Relaxed crystal structures

La2HfO4 (P63/mmc), relaxed in r2SCAN:
{"group": "P6_3/mmc", "cell": {"a": 3.673, "c": 19.106}, "sites": [["La", "4f", "1/3", "2/3", 0.5768], ["Hf", "2c", "1/3", "2/3", 0.25], ["O", "2a", 0, 0, 0], ["O", "2d", "1/3", "2/3", 0.75], ["O", "4f", "1/3", "2/3", 0.1434]]}

La2HfO4 (Fd-3m), relaxed in r2SCAN:
{"group": "Fd-3m", "origin": 2, "cell": {"a": 9.844}, "sites": [["Hf", "8a", 0.125, 0.125, 0.125], ["La", "16d", 0.5, 0.5, 0.5], ["O", "32e", 0.2404, 0.2404, 0.2404]]}

La2HfO4 (I4/mmm), relaxed in r2SCAN:
{"group": "I4/mmm", "cell": {"a": 4.115, "c": 13.827}, "sites": [["Hf", "2a", 0, 0, 0], ["La", "4e", 0, 0, 0.3366], ["O", "4c", 0, 0.5, 0], ["O", "4d", 0, 0.5, 0.25]]}

La2HfO4 (Cmce), relaxed in r2SCAN:
{"group": "Cmce", "cell": {"a": 5.728, "b": 15.104, "c": 5.591}, "sites": [["La", "8f", 0, 0.1667, 0.4879], ["Hf", "4a", 0, 0, 0], ["O", "8e", 0.25, 0.0394, 0.25], ["O", "8e", 0.25, 0.2519, 0.25]]}

La2HfO4 (Cmce), relaxed in r2SCAN:
{"group": "Cmce", "cell": {"a": 13.973, "b": 5.79, "c": 5.79}, "sites": [["La", "8d", 0.3364, 0, 0], ["Hf", "4a", 0, 0, 0], ["O", "8e", 0.25, 0.246, 0.25], ["O", "8f", 0, 0.212, 0.7121]]}

La2HfO4 (Pnma), relaxed in r2SCAN:
{"group": "Pnma", "cell": {"a": 10.907, "b": 3.99, "c": 11.979}, "sites": [["La", "4c", 0.114, 0.25, 0.2284], ["La", "4c", 0.1341, 0.25, 0.5618], ["Hf", "4c", 0.1802, 0.25, 0.8872], ["O", "4c", 0.4944, 0.25, 0.1009], ["O", "4c", 0.2212, 0.25, 0.0508], ["O", "4c", 0.2644, 0.25, 0.7368], ["O", "4c", 0.2707, 0.25, 0.3872]]}

La2HfO4 (P3m1), relaxed in r2SCAN:
{"group": "P3m1", "cell": {"a": 7.646, "c": 19.264}, "sites": [["Hf", "1a", 0, 0, 0], ["La", "3d", 0.4987, 0.5013, 0.0061], ["Hf", "3d", 0.166, 0.834, 0.1649], ["La", "1c", "2/3", "1/3", 0.1655], ["Hf", "1b", "1/3", "2/3", 0.3265], ["La", "3d", 0.8336, 0.1664, 0.3255], ["Hf", "3d", 0.5008, 0.4992, 0.4875], ["La", "1a", 0, 0, 0.4866], ["La", "1c", "2/3", "1/3", 0.6698], ["La", "3d", 0.1719, 0.8281, 0.6407], ["La", "3d", 0.8301, 0.1699, 0.8327], ["La", "1b", "1/3", "2/3", 0.8321], ["O", "3d", 0.8569, 0.1431, 0.9511], ["O", "1b", "1/3", "2/3", 0.9562], ["O", "3d", 0.1347, 0.8653, 0.0594], ["O", "1c", "2/3", "1/3", 0.047], ["O", "3d", 0.4686, 0.5314, 0.1401], ["O", "3d", 0.863, 0.137, 0.1919], ["O", "3d", 0.1967, 0.8033, 0.2721], ["O", "1c", "2/3", "1/3", 0.2873], ["O", "3d", 0.4701, 0.5299, 0.3817], ["O", "1a", 0, 0, 0.3658], ["O", "3d", 0.8021, 0.1979, 0.4636], ["O", "3d", 0.1964, 0.8036, 0.5108], ["O", "3d", 0.5198, 0.4802, 0.5974], ["O", "1a", 0, 0, 0.6068]]}

La2HfO4 (Pmm2), relaxed in r2SCAN:
{"group": "Pmm2", "cell": {"a": 7.638, "b": 7.649, "c": 16.981}, "sites": [["Hf", "2e", 0.251, 0, 0], ["La", "2f", 0.2422, 0.5, 0.0005], ["Hf", "2g", 0, 0.2483, 0.1592], ["La", "2h", 0.5, 0.2506, 0.1574], ["Hf", "2f", 0.2524, 0.5, 0.3161], ["La", "2e", 0.2493, 0, 0.3167], ["Hf", "2h", 0.5, 0.249, 0.4763], ["La", "2g", 0, 0.2578, 0.4731], ["La", "2e", 0.2471, 0, 0.648], ["La", "2f", 0.2605, 0.5, 0.6272], ["La", "2h", 0.5, 0.2574, 0.8302], ["La", "2g", 0, 0.2379, 0.85], ["O", "4i", 0.2794, 0.2157, 0.9225], ["O", "4i", 0.2051, 0.201, 0.0811], ["O", "4i", 0.2047, 0.2946, 0.2382], ["O", "4i", 0.3001, 0.2965, 0.3954], ["O", "4i", 0.2849, 0.2178, 0.5546], ["O", "1c", 0.5, 0, 0.0487], ["O", "1a", 0, 0, 0.953], ["O", "1a", 0, 0, 0.2112], ["O", "1b", 0, 0.5, 0.1087], ["O", "1b", 0, 0.5, 0.3664], ["O", "1d", 0.5, 0.5, 0.2634], ["O", "1d", 0.5, 0.5, 0.5262], ["O", "1c", 0.5, 0, 0.4289], ["O", "1d", 0.5, 0.5, 0.076], ["O", "1c", 0.5, 0, 0.2372], ["O", "1a", 0, 0, 0.3965], ["O", "1b", 0, 0.5, 0.555]]}

La2HfO4 (R-3m), relaxed in r2SCAN:
{"group": "R-3m", "cell": {"a": 7.661, "c": 79.437}, "sites": [["La", "3a", 0, 0, 0], ["Hf", "9e", 0.5, 0, 0], ["Hf", "6c", 0, 0, 0.3726], ["La", "18h", 0.8335, 0.1665, 0.0388], ["Hf", "18h", 0.1646, 0.8354, 0.0782], ["La", "6c", 0, 0, 0.7441], ["La", "6c", 0, 0, 0.1245], ["La", "18h", 0.4953, 0.5047, 0.1147], ["La", "6c", 0, 0, 0.4819], ["La", "9d", 0.5, 0, 0.5], ["O", "18h", 0.8031, 0.1969, 0.0062], ["O", "18h", 0.4693, 0.5307, 0.0258], ["O", "6c", 0, 0, 0.0293], ["O", "18h", 0.196, 0.804, 0.0523], ["O", "6c", 0, 0, 0.7148], ["O", "18h", 0.8638, 0.1362, 0.072], ["O", "18h", 0.4695, 0.5305, 0.0836], ["O", "18h", 0.144, 0.856, 0.1045], ["O", "6c", 0, 0, 0.773], ["O", "6c", 0, 0, 0.1555]]}

La2HfO4 (R3m), relaxed in r2SCAN:
{"group": "R3m", "cell": {"a": 7.609, "c": 67.218}, "sites": [["Hf", "3a", 0, 0, 0], ["La", "9b", 0.4983, 0.5017, 0.0032], ["Hf", "9b", 0.1654, 0.8346, 0.0481], ["La", "3a", 0, 0, 0.7152], ["Hf", "3a", 0, 0, 0.4278], ["La", "9b", 0.8332, 0.1668, 0.0947], ["Hf", "9b", 0.5008, 0.4992, 0.1409], ["La", "3a", 0, 0, 0.1408], ["Hf", "3a", 0, 0, 0.855], ["La", "9b", 0.1695, 0.8305, 0.1863], ["La", "9b", 0.8413, 0.1587, 0.2366], ["La", "9b", 0.8345, 0.1655, 0.9531], ["La", "3a", 0, 0, 0.2864], ["O", "9b", 0.8516, 0.1484, 0.9867], ["O", "3a", 0, 0, 0.3215], ["O", "9b", 0.1338, 0.8662, 0.0175], ["O", "3a", 0, 0, 0.6812], ["O", "9b", 0.4683, 0.5317, 0.0405], ["O", "9b", 0.8623, 0.1377, 0.0555], ["O", "9b", 0.1967, 0.8033, 0.0786], ["O", "3a", 0, 0, 0.7499], ["O", "9b", 0.47, 0.53, 0.1103], ["O", "3a", 0, 0, 0.1058], ["O", "9b", 0.8038, 0.1962, 0.1333], ["O", "9b", 0.1979, 0.8021, 0.1483], ["O", "9b", 0.5335, 0.4665, 0.1714], ["O", "3a", 0, 0, 0.1745], ["O", "9b", 0.8082, 0.1918, 0.2036], ["O", "3a", 0, 0, 0.5294]]}

La2HfO4 (Cm), relaxed in r2SCAN:
{"group": "Cm", "cell": {"a": 13.239, "b": 7.645, "c": 20.347, "beta": 108.97}, "sites": [["La", "2a", 0, 0, 0], ["La", "2a", 0.0653, 0, 0.8109], ["La", "2a", 0.1614, 0, 0.657], ["La", "2a", 0.2475, 0, 0.4963], ["La", "2a", 0.3335, 0, 0.3356], ["La", "2a", 0.4233, 0, 0.177], ["La", "2a", 0.5021, 0, 0.0023], ["La", "2a", 0.5871, 0, 0.8423], ["La", "4b", 0.1698, 0.2522, 0.1763], ["La", "4b", 0.2506, 0.2454, 0.0027], ["La", "4b", 0.3238, 0.2586, 0.8119], ["La", "4b", 0.4973, 0.2502, 0.4962], ["Hf", "2a", 0.6611, 0, 0.6583], ["Hf", "2a", 0.7481, 0, 0.4971], ["Hf", "2a", 0.8343, 0, 0.3352], ["Hf", "2a", 0.9184, 0, 0.1705], ["Hf", "4b", 0.0834, 0.249, 0.3354], ["Hf", "4b", 0.412, 0.2481, 0.6582], ["O", "2a", 0.0348, 0, 0.1192], ["O", "2a", 0.1005, 0, 0.5358], ["O", "2a", 0.1504, 0, 0.3617], ["O", "2a", 0.2219, 0, 0.7766], ["O", "2a", 0.2744, 0, 0.2166], ["O", "2a", 0.3465, 0, 0.6332], ["O", "2a", 0.3947, 0, 0.4572], ["O", "2a", 0.5188, 0, 0.3095], ["O", "2a", 0.5637, 0, 0.1282], ["O", "2a", 0.6389, 0, 0.5522], ["O", "2a", 0.6977, 0, 0.7684], ["O", "2a", 0.8129, 0, 0.2293], ["O", "2a", 0.8572, 0, 0.4422], ["O", "2a", 0.9757, 0, 0.681], ["O", "4b", 0.0149, 0.2017, 0.2292], ["O", "4b", 0.0505, 0.2971, 0.6339], ["O", "4b", 0.1521, 0.2956, 0.4421], ["O", "4b", 0.2219, 0.2972, 0.31], ["O", "4b", 0.2712, 0.2942, 0.6811], ["O", "4b", 0.3212, 0.2858, 0.1204], ["O", "4b", 0.3438, 0.2944, 0.5518], ["O", "4b", 0.4451, 0.2944, 0.3618], ["O", "4b", 0.4766, 0.2165, 0.7675]]}

La2HfO4 (Pbam), relaxed in r2SCAN:
{"group": "Pbam", "cell": {"a": 6.352, "b": 9.683, "c": 3.409}, "sites": [["La", "4g", 0.0558, 0.3329, 0], ["Hf", "2b", 0, 0, 0.5], ["O", "4g", 0.1781, 0.0713, 0], ["O", "4h", 0.1493, 0.8087, 0.5]]}

La2HfO4 (Pbam), relaxed in r2SCAN+rVV10:
{"group": "Pbam", "cell": {"a": 6.329, "b": 9.632, "c": 3.401}, "sites": [["La", "4g", 0.0561, 0.3333, 0], ["Hf", "2b", 0, 0, 0.5], ["O", "4g", 0.1786, 0.0714, 0], ["O", "4h", 0.1494, 0.8079, 0.5]]}

La2HfO4 (P3m1), relaxed in r2SCAN+rVV10:
{"group": "P3m1", "cell": {"a": 7.62, "c": 19.181}, "sites": [["Hf", "1a", 0, 0, 0], ["La", "3d", 0.4986, 0.5014, 0.0055], ["Hf", "3d", 0.166, 0.834, 0.1649], ["La", "1c", "2/3", "1/3", 0.1653], ["Hf", "1b", "1/3", "2/3", 0.3267], ["La", "3d", 0.8335, 0.1665, 0.3259], ["Hf", "3d", 0.5009, 0.4991, 0.488], ["La", "1a", 0, 0, 0.4872], ["La", "1c", "2/3", "1/3", 0.6707], ["La", "3d", 0.1719, 0.8281, 0.6419], ["La", "3d", 0.8276, 0.1724, 0.8318], ["La", "1b", "1/3", "2/3", 0.8303], ["O", "3d", 0.8574, 0.1426, 0.9501], ["O", "1b", "1/3", "2/3", 0.9552], ["O", "3d", 0.1351, 0.8649, 0.0589], ["O", "1c", "2/3", "1/3", 0.0463], ["O", "3d", 0.4689, 0.5311, 0.1397], ["O", "3d", 0.8628, 0.1372, 0.1918], ["O", "3d", 0.1965, 0.8035, 0.2722], ["O", "1c", "2/3", "1/3", 0.2872], ["O", "3d", 0.4704, 0.5296, 0.3818], ["O", "1a", 0, 0, 0.3663], ["O", "3d", 0.8025, 0.1975, 0.4636], ["O", "3d", 0.1962, 0.8038, 0.5114], ["O", "3d", 0.52, 0.48, 0.5979], ["O", "1a", 0, 0, 0.608]]}

La2HfO4 (C2/m), relaxed in r2SCAN:
{"group": "C2/m", "cell": {"a": 16.696, "b": 3.893, "c": 7.826, "beta": 103.68}, "sites": [["La", "2a", 0, 0, 0], ["La", "2c", 0, 0, 0.5], ["La", "4i", 0.3252, 0, 0.1859], ["Hf", "4i", 0.3483, 0, 0.6819], ["O", "4i", 0.0873, 0, 0.8051], ["O", "4i", 0.1124, 0, 0.2752], ["O", "4i", 0.2737, 0, 0.8543], ["O", "4i", 0.4083, 0, 0.4822]]}

La2MgO4 (C2/m), relaxed in r2SCAN:
{"group": "C2/m", "cell": {"a": 12.914, "b": 4.059, "c": 8.318, "beta": 105.99}, "sites": [["La", "2a", 0, 0, 0], ["La", "2c", 0, 0, 0.5], ["La", "4i", 0.2919, 0, 0.1823], ["Mg", "4i", 0.3603, 0, 0.6772], ["O", "4i", 0.1118, 0, 0.8024], ["O", "4i", 0.1284, 0, 0.298], ["O", "4i", 0.3628, 0, 0.9243], ["O", "4i", 0.3855, 0, 0.4574]]}

La2MgO4 (Pnma), relaxed in r2SCAN:
{"group": "Pnma", "cell": {"a": 9.013, "b": 4.163, "c": 12.502}, "sites": [["La", "4c", 0.2427, 0.25, 0.3006], ["La", "4c", 0.1406, 0.25, 0.5831], ["Mg", "4c", 0.0951, 0.25, 0.9768], ["O", "4c", 0.5393, 0.25, 0.089], ["O", "4c", 0.2262, 0.25, 0.1108], ["O", "4c", 0.1467, 0.25, 0.7988], ["O", "4c", 0.38, 0.25, 0.4729]]}

La2HfO4 (C2/m), relaxed in r2SCAN+rVV10:
{"group": "C2/m", "cell": {"a": 16.624, "b": 3.88, "c": 7.809, "beta": 103.82}, "sites": [["La", "2a", 0, 0, 0], ["La", "2c", 0, 0, 0.5], ["La", "4i", 0.3249, 0, 0.1854], ["Hf", "4i", 0.3474, 0, 0.6796], ["O", "4i", 0.0874, 0, 0.8055], ["O", "4i", 0.1122, 0, 0.2758], ["O", "4i", 0.2739, 0, 0.8547], ["O", "4i", 0.4083, 0, 0.4816]]}
